Relaxed surfaces of BeZn2Te3 (Cc)

Miller indices refer to the conventional cell with roughly a = 7.3 Å, b = 12.6 Å, c = 7.3 Å, beta = 109.6°. A slab's termination, or an adsorbate's site, needn't be the most stable one. Unless it was free, the lattice is the bulk crystal's, which may come from another functional.

A (010) slab (4 Be, 12 Te and 8 Zn atoms), relaxed in r2SCAN+rVV10 with the first 8 atoms held:
24
Lattice="7.2472 0 0 -2.391 6.8513 0 0 0 24.9138" pbc="T T F"
Te -0.051 2.607 11.212
Zn 2.438 3.417 11.301
Zn -2.381 6.843 11.394
Te 2.377 6.033 11.482
Te 3.621 2.449 13.439
Zn -1.191 3.431 13.431
Be 3.639 0.001 13.492
Te -1.097 6.065 13.559
Te 2.343 5.916 6.946
Te 0.018 2.729 7.123
Zn 6.917 0.228 7.656
Be 2.144 3.668 7.705
Te 3.739 2.621 9.135
Be -1.157 3.419 9.157
Zn 1.292 6.814 9.185
Te -1.16 5.861 9.292
Te 2.544 6.039 15.421
Te 0.039 2.441 15.525
Be -2.348 6.834 15.568
Zn 2.496 3.393 15.66
Zn 3.303 0.262 17.109
Zn 5.701 3.641 17.145
Te -1.386 6.133 17.7
Te 3.5 2.661 17.979

A (101) slab (10 Be, 30 Te and 20 Zn atoms), relaxed in r2SCAN+rVV10 with the first 12 atoms held:
60
Lattice="11.8252 0 0 0 12.6027 0 0 0 22.8711" pbc="T T F"
Te 10.399 7.36 11.329
Te 4.486 11.544 11.329
Be 8.872 1.006 11.444
Zn 2.949 1.066 11.44
Te 10.267 3.015 11.43
Te 4.355 3.286 11.43
Zn 8.861 5.235 11.44
Be 2.96 5.296 11.444
Zn 2.961 9.405 11.433
Zn 8.873 9.499 11.433
Te 4.458 7.24 11.542
Te 10.37 11.664 11.542
Te 4.579 7.347 6.936
Te 10.491 11.557 6.936
Te 4.473 3.009 7.014
Te 10.385 3.293 7.014
Te 10.527 7.211 7.234
Te 4.614 11.693 7.234
Zn 9.263 1.077 7.708
Zn 3.351 5.224 7.708
Zn 9.3 9.426 7.728
Zn 3.387 9.478 7.728
Be 3.391 1.051 7.795
Be 9.303 5.25 7.795
Te 1.507 1.061 9.237
Zn 5.867 3.103 9.245
Zn 11.78 3.198 9.245
Te 7.42 5.24 9.237
Zn 5.833 7.357 9.249
Zn 11.745 11.547 9.249
Be 0 7.311 9.306
Te 1.374 9.342 9.329
Te 7.287 9.563 9.329
Be 5.913 11.593 9.306
Te 7.39 0.95 9.479
Te 1.477 5.352 9.479
Te 7.421 1.054 13.41
Te 1.508 5.247 13.41
Te 7.283 9.346 13.531
Te 1.37 9.558 13.531
Te 1.463 0.962 13.618
Zn 11.767 3.136 13.621
Zn 5.854 3.165 13.621
Te 7.376 5.339 13.618
Be 5.899 7.318 13.607
Zn 11.758 7.349 13.598
Zn 5.845 11.555 13.598
Be 11.812 11.586 13.607
Be 3.323 1.017 15.113
Zn 9.323 1.106 15.134
Zn 3.411 5.196 15.134
Be 9.235 5.284 15.113
Zn 9.29 9.404 15.138
Zn 3.378 9.5 15.138
Te 4.678 7.355 15.724
Te 10.591 11.549 15.724
Te 10.412 7.207 15.849
Te 4.499 11.697 15.849
Te 4.466 2.97 15.851
Te 10.379 3.332 15.851

A (33-1) slab (10 Be, 30 Te and 20 Zn atoms), relaxed in r2SCAN+rVV10 with the first 12 atoms held:
60
Lattice="7.2713 0 0 -0.0462 20.5275 0 0 0 22.8599" pbc="T T F"
Te 6.881 6.058 11.322
Be 4.52 0.011 11.419
Te 4.477 2.485 11.351
Zn 6.931 3.441 11.425
Zn 2.109 6.863 11.427
Zn 4.553 10.284 11.444
Te 2.053 9.486 11.529
Te 4.484 12.907 11.538
Zn 6.988 13.705 11.471
Te 7.093 16.322 11.457
Be 2.135 17.118 11.464
Te 2.207 19.592 11.462
Te 1.89 19.725 6.926
Te 6.723 16.131 7.03
Te 2.216 9.56 7.055
Te 4.547 12.775 7.143
Te 4.353 2.752 7.156
Te 6.809 6.207 7.156
Zn 4.135 0.256 7.724
Zn 1.651 17.289 7.699
Zn 6.642 3.726 7.786
Zn 1.856 7.123 7.78
Be 4.262 10.499 7.805
Be 6.557 13.876 7.774
Zn 0.92 10.233 9.244
Be 3.389 3.423 9.301
Be 5.742 6.845 9.261
Te 5.704 9.32 9.278
Te 0.825 12.856 9.252
Zn 3.325 13.681 9.286
Zn 5.765 17.092 9.284
Zn 0.957 20.489 9.268
Te 1.072 2.606 9.358
Te 3.468 5.901 9.382
Te 5.696 19.727 9.436
Te 3.258 16.3 9.452
Te 3.267 16.164 13.427
Te 5.679 19.727 13.402
Te 0.902 2.619 13.603
Zn 3.415 3.429 13.619
Te 3.327 6.057 13.613
Zn 5.833 6.87 13.62
Te 5.896 9.488 13.551
Be 0.943 10.268 13.605
Te 1.016 12.744 13.554
Be 3.3 13.684 13.581
Zn 5.745 17.091 13.618
Zn 0.922 20.502 13.627
Be 6.721 3.715 15.117
Be 1.764 7.063 15.072
Zn 4.125 10.533 15.1
Zn 6.61 13.936 15.121
Zn 4.259 0.355 15.171
Zn 1.776 17.369 15.156
Te 1.906 9.37 15.669
Te 4.284 13.019 15.716
Te 7.041 5.981 15.778
Te 4.655 2.798 15.857
Te 6.805 16.37 15.91
Te 2 19.809 15.925

A (010) slab (6 Be, 18 Te and 12 Zn atoms), relaxed in r2SCAN+rVV10 with the first 15 atoms held:
36
Lattice="7.2472 0 0 -2.391 6.8513 0 0 0 31.2152" pbc="T T F"
Te 2.377 6.033 11.482
Te 3.621 2.449 13.439
Zn -1.191 3.431 13.431
Be 3.639 0.001 13.492
Te -1.097 6.065 13.559
Te 2.526 6.065 15.437
Be 0.016 0.001 15.503
Te -0.002 2.449 15.557
Zn 2.433 3.431 15.564
Te -1.246 6.033 17.513
Zn 1.243 6.843 17.602
Zn -1.185 3.417 17.695
Te 3.573 2.607 17.784
Zn 0.005 0.005 19.733
Te 2.426 5.875 19.74
Te 2.332 5.923 6.95
Te 0.001 2.737 7.122
Zn 6.903 0.238 7.666
Be 2.128 3.675 7.706
Te 3.72 2.628 9.138
Be -1.179 3.433 9.15
Zn 1.281 6.821 9.189
Te -1.173 5.873 9.304
Te -0.069 2.615 11.201
Zn 2.426 3.412 11.318
Zn 0.009 0.003 11.422
Be 2.437 3.417 19.779
Te 0.082 2.644 19.881
Te 3.726 2.613 21.722
Te -1.162 5.871 21.83
Be -1.173 3.416 21.885
Zn 1.3 6.817 21.961
Zn 6.882 0.224 23.438
Zn 2.09 3.693 23.402
Te -0.203 2.712 24.01
Te 2.298 6.087 24.281

A (101) slab (16 Be, 48 Te and 32 Zn atoms), relaxed in r2SCAN+rVV10 with the first 28 atoms held:
96
Lattice="11.8252 0 0 0 12.6027 0 0 0 29.1694" pbc="T T F"
Te 4.458 7.24 11.542
Te 10.37 11.664 11.542
Te 7.44 1.059 13.428
Te 1.527 5.242 13.428
Zn 0.002 3.104 13.532
Zn 5.914 3.197 13.532
Be 5.913 7.307 13.543
Zn 11.815 7.368 13.54
Te 7.308 9.317 13.529
Te 1.396 9.587 13.529
Zn 5.902 11.536 13.54
Be 0.001 11.597 13.543
Te 1.498 0.939 13.642
Te 7.411 5.363 13.642
Te 4.481 7.36 15.528
Te 10.393 11.544 15.528
Be 2.954 1.006 15.643
Zn 8.856 1.066 15.639
Te 4.349 3.015 15.628
Te 10.262 3.286 15.628
Zn 2.943 5.235 15.639
Be 8.867 5.296 15.643
Zn 8.868 9.405 15.632
Zn 2.955 9.499 15.632
Te 10.365 7.24 15.741
Te 4.452 11.664 15.741
Te 1.521 1.059 17.627
Te 7.434 5.242 17.627
Te 4.581 7.347 6.944
Te 10.493 11.557 6.944
Te 4.467 3.01 7.003
Te 10.38 3.292 7.003
Te 10.536 7.21 7.239
Te 4.623 11.694 7.239
Zn 9.267 1.078 7.721
Zn 3.354 5.224 7.721
Zn 9.308 9.423 7.739
Zn 3.396 9.481 7.739
Be 3.395 1.051 7.796
Be 9.308 5.251 7.796
Te 1.518 1.06 9.248
Zn 5.88 3.103 9.218
Zn 11.793 3.198 9.218
Te 7.431 5.241 9.248
Be 0.011 7.309 9.308
Zn 5.84 7.355 9.252
Te 1.379 9.343 9.334
Te 7.292 9.561 9.334
Zn 11.752 11.549 9.252
Be 5.924 11.595 9.308
Te 7.399 0.952 9.499
Te 1.486 5.349 9.499
Te 10.413 7.36 11.325
Te 4.501 11.544 11.325
Te 10.289 3.02 11.401
Te 4.377 3.282 11.401
Zn 2.959 9.414 11.44
Zn 8.872 9.49 11.44
Be 8.88 1.02 11.473
Zn 2.957 1.067 11.458
Zn 8.869 5.234 11.458
Be 2.968 5.281 11.473
Zn 5.909 3.093 17.723
Zn 11.822 3.209 17.723
Be 0.004 7.308 17.718
Zn 5.908 7.382 17.711
Zn 11.821 11.522 17.711
Be 5.916 11.596 17.718
Te 1.415 9.315 17.759
Te 7.328 9.589 17.759
Te 7.425 0.939 17.864
Te 1.513 5.362 17.864
Te 10.376 7.357 19.686
Te 4.463 11.547 19.686
Te 10.241 3.043 19.828
Te 4.328 3.258 19.828
Zn 2.895 1.048 19.89
Be 8.862 1.012 19.92
Be 2.949 5.289 19.92
Zn 8.807 5.253 19.89
Te 4.432 7.263 19.907
Zn 2.908 9.432 19.949
Zn 8.82 9.473 19.949
Te 10.345 11.641 19.907
Zn 0.427 3.107 21.43
Zn 6.339 3.194 21.43
Be 6.284 7.32 21.413
Zn 0.448 7.406 21.42
Zn 6.361 11.498 21.42
Be 0.371 11.584 21.413
Te 7.632 1.048 22.03
Te 1.72 5.253 22.03
Te 1.548 0.908 22.139
Te 7.461 5.394 22.139
Te 7.414 9.276 22.162
Te 1.501 9.628 22.162

A (33-1) slab (16 Be, 48 Te and 32 Zn atoms), relaxed in r2SCAN+rVV10 with the first 31 atoms held:
96
Lattice="7.2713 0 0 -0.0462 20.5275 0 0 0 29.1484" pbc="T T F"
Te 2.053 9.486 11.529
Te 4.484 12.907 11.538
Zn 6.988 13.705 11.471
Be 2.135 17.118 11.464
Te 2.207 19.592 11.462
Te 3.239 16.178 13.447
Te 5.644 19.751 13.419
Zn 0.917 0.029 13.524
Zn 3.362 3.45 13.54
Be 3.282 13.704 13.516
Zn 5.693 17.134 13.521
Te 0.862 2.651 13.625
Te 3.293 6.073 13.634
Zn 5.797 6.871 13.567
Te 5.901 9.488 13.553
Be 0.944 10.283 13.56
Te 1.016 12.758 13.558
Te 2.047 9.344 15.543
Te 4.452 12.917 15.515
Te 4.71 2.653 15.65
Be 2.091 6.87 15.612
Zn 4.501 10.3 15.617
Zn 6.951 13.722 15.62
Zn 2.124 17.143 15.636
Zn 4.605 0.036 15.663
Be 7.023 3.449 15.656
Te 7.096 5.923 15.655
Te 6.895 16.345 15.721
Te 2.055 19.766 15.73
Te 0.856 2.51 17.64
Te 3.26 6.082 17.611
Te 1.898 19.719 6.929
Te 6.73 16.126 7.022
Te 4.349 2.752 7.149
Te 2.214 9.558 7.062
Te 4.549 12.774 7.142
Te 6.803 6.208 7.159
Zn 4.138 0.26 7.735
Zn 1.654 17.285 7.704
Zn 6.633 3.728 7.796
Zn 1.848 7.123 7.792
Be 4.261 10.499 7.809
Be 6.559 13.873 7.772
Zn 0.912 10.232 9.245
Be 3.381 3.428 9.288
Be 5.729 6.852 9.257
Te 5.696 9.326 9.295
Te 0.825 12.856 9.254
Zn 3.327 13.675 9.285
Zn 5.764 17.09 9.269
Zn 0.964 20.485 9.266
Te 1.066 2.603 9.363
Te 3.458 5.905 9.397
Te 5.701 19.725 9.445
Te 3.26 16.295 9.458
Te 4.464 2.489 11.327
Te 6.873 6.056 11.304
Be 4.529 0.009 11.426
Zn 6.928 3.431 11.433
Te 7.082 16.328 11.441
Zn 2.099 6.862 11.453
Zn 4.55 10.29 11.473
Be 0.912 0.027 17.7
Zn 3.312 3.46 17.697
Zn 5.754 6.902 17.688
Zn 0.909 10.321 17.703
Zn 3.347 13.74 17.735
Be 5.785 17.146 17.736
Te 5.678 9.522 17.828
Te 0.838 12.945 17.848
Te 3.46 16.362 17.768
Te 5.858 19.623 17.769
Te 6.908 16.196 19.709
Te 2.062 19.758 19.693
Te 2.255 9.521 19.818
Te 4.643 12.777 19.83
Zn 4.622 0.003 19.931
Te 4.549 2.646 19.883
Zn 7.06 3.463 19.9
Te 6.969 6.091 19.878
Zn 2.206 6.903 19.9
Be 4.572 10.301 19.899
Be 6.923 13.72 19.884
Zn 2.111 17.125 19.925
Be 5.409 7.092 21.347
Be 3.096 3.745 21.395
Zn 0.488 10.562 21.376
Zn 2.971 13.967 21.404
Zn 5.419 17.399 21.443
Zn 0.633 0.388 21.455
Te 5.543 9.396 21.954
Te 0.647 13.046 22.007
Te 1.03 2.831 22.136
Te 3.415 6.011 22.055
Te 3.18 16.397 22.207
Te 5.655 19.835 22.225

A (010) slab (6 Be, 18 Te and 12 Zn atoms), relaxed in r2SCAN+rVV10 with the first 14 atoms held:
36
Lattice="7.2472 0 0 -2.391 6.8513 0 0 0 31.2864" pbc="T T F"
Te -1.097 6.065 11.554
Te 2.526 6.065 13.431
Be 0.016 0.001 13.498
Te -0.002 2.449 13.551
Zn 2.433 3.431 13.559
Te -1.246 6.033 15.508
Zn 1.243 6.843 15.597
Zn -1.185 3.417 15.69
Te 3.573 2.607 15.778
Zn 0.005 0.005 17.727
Te 2.426 5.875 17.735
Be 2.444 3.427 17.788
Te 0.098 2.639 17.855
Te 3.722 2.639 19.733
Te 3.658 2.699 6.986
Te -1.322 5.94 7.053
Zn 3.27 0.258 7.737
Be 5.713 3.661 7.716
Te -0.037 2.603 9.224
Zn 2.465 3.408 9.215
Zn -2.347 6.815 9.313
Te 2.398 6.016 9.511
Te 3.609 2.455 11.418
Zn 6.049 3.429 11.445
Be 3.642 0.002 11.506
Zn 3.621 0.003 19.841
Be -1.178 3.428 19.78
Te -1.21 5.881 19.869
Te -0.03 2.59 21.775
Zn 2.473 3.39 21.973
Te 2.391 6.028 22.063
Zn -2.354 6.833 22.071
Zn 5.698 3.684 23.55
Be 3.285 0.236 23.57
Te 3.497 2.514 24.234
Te -1.161 6.125 24.3
